Relaxed structures from a DFT study of the Si adatom on Si-terminated CsCl-type RuSi(111)

They can include metastable forms and reference structures, such as a clean host or a free molecule. Learned potentials proposed many of the starting structures, and made any amorphous part.

A slab (Ru45Si55), relaxed in r2SCAN with the first 45 atoms held:
100
Lattice="6.181 10.7058 0 -6.181 10.7058 0 0 0 23" pbc="T T F"
Si 0 0 6.5
Si -2.06 3.569 6.5
Si 2.06 3.569 6.5
Si -4.121 7.137 6.5
Si 0 7.137 6.5
Si 4.121 7.137 6.5
Si -2.06 10.706 6.5
Si 2.06 10.706 6.5
Si 0 14.274 6.5
Ru 0 4.758 7.341
Ru -2.06 8.327 7.341
Ru 2.06 8.327 7.341
Ru -4.121 11.895 7.341
Ru 0 11.895 7.341
Ru 4.121 11.895 7.341
Ru -2.06 15.464 7.341
Ru 2.06 15.464 7.341
Ru 0 19.032 7.341
Si 0 2.379 8.182
Si -2.06 5.948 8.182
Si 2.06 5.948 8.182
Si -4.121 9.516 8.182
Si 0 9.516 8.182
Si 4.121 9.516 8.182
Si -2.06 13.085 8.182
Si 2.06 13.085 8.182
Si 0 16.653 8.182
Ru 0 0 9.023
Ru -2.06 3.569 9.023
Ru 2.06 3.569 9.023
Ru -4.121 7.137 9.023
Ru 0 7.137 9.023
Ru 4.121 7.137 9.023
Ru -2.06 10.706 9.023
Ru 2.06 10.706 9.023
Ru 0 14.274 9.023
Si 0 4.758 9.864
Si -2.06 8.327 9.864
Si 2.06 8.327 9.864
Si -4.121 11.895 9.864
Si 0 11.895 9.864
Si 4.121 11.895 9.864
Si -2.06 15.464 9.864
Si 2.06 15.464 9.864
Si 0 19.032 9.864
Ru 0.005 2.377 10.717
Ru -2.06 5.948 10.728
Ru 2.065 5.944 10.717
Ru -4.12 9.522 10.717
Ru -0.001 9.522 10.718
Ru 4.121 9.516 10.703
Ru -2.06 13.085 10.698
Ru 2.055 13.083 10.717
Ru -0.004 16.65 10.717
Si -2.06 3.569 11.584
Si 2.046 3.577 11.584
Si -4.12 7.137 11.584
Si 0 7.137 11.584
Si 4.121 7.151 11.567
Si -2.06 10.69 11.584
Si 2.072 10.699 11.567
Si 6.169 10.699 11.567
Si 0.014 14.282 11.584
Ru 0.02 4.747 12.39
Ru 2.062 8.328 12.364
Ru -2.06 8.35 12.39
Ru -4.11 11.901 12.38
Ru -0.01 11.902 12.38
Ru 4.121 11.894 12.364
Ru -2.06 15.452 12.38
Ru 2.04 15.452 12.39
Ru -0.001 19.033 12.364
Si -2.061 13.085 13.147
Si -0.004 2.393 13.405
Si 2.046 5.945 13.404
Si -4.111 9.506 13.404
Si -0.01 9.506 13.405
Si 4.121 9.517 13.397
Si 2.065 13.098 13.404
Si 0.014 16.651 13.405
Si -2.06 5.948 13.497
Ru 0.002 7.139 14.023
Ru 4.121 7.15 14.008
Ru 2.072 10.699 14.008
Ru 6.17 10.699 14.009
Ru 4.121 14.271 14.023
Ru 2.058 17.845 14.023
Ru -2.06 10.767 14.068
Ru -4.067 14.244 14.068
Ru -0.054 14.243 14.069
Si 0.003 4.756 14.848
Si -2.06 8.331 14.848
Si 2.071 8.333 14.833
Si -4.218 11.839 14.829
Si 0.098 11.839 14.829
Si 4.121 11.883 14.833
Si 2.057 15.462 14.848
Si -2.06 15.577 14.829
Si -0.011 19.038 14.833
Si -2.061 13.084 15.7
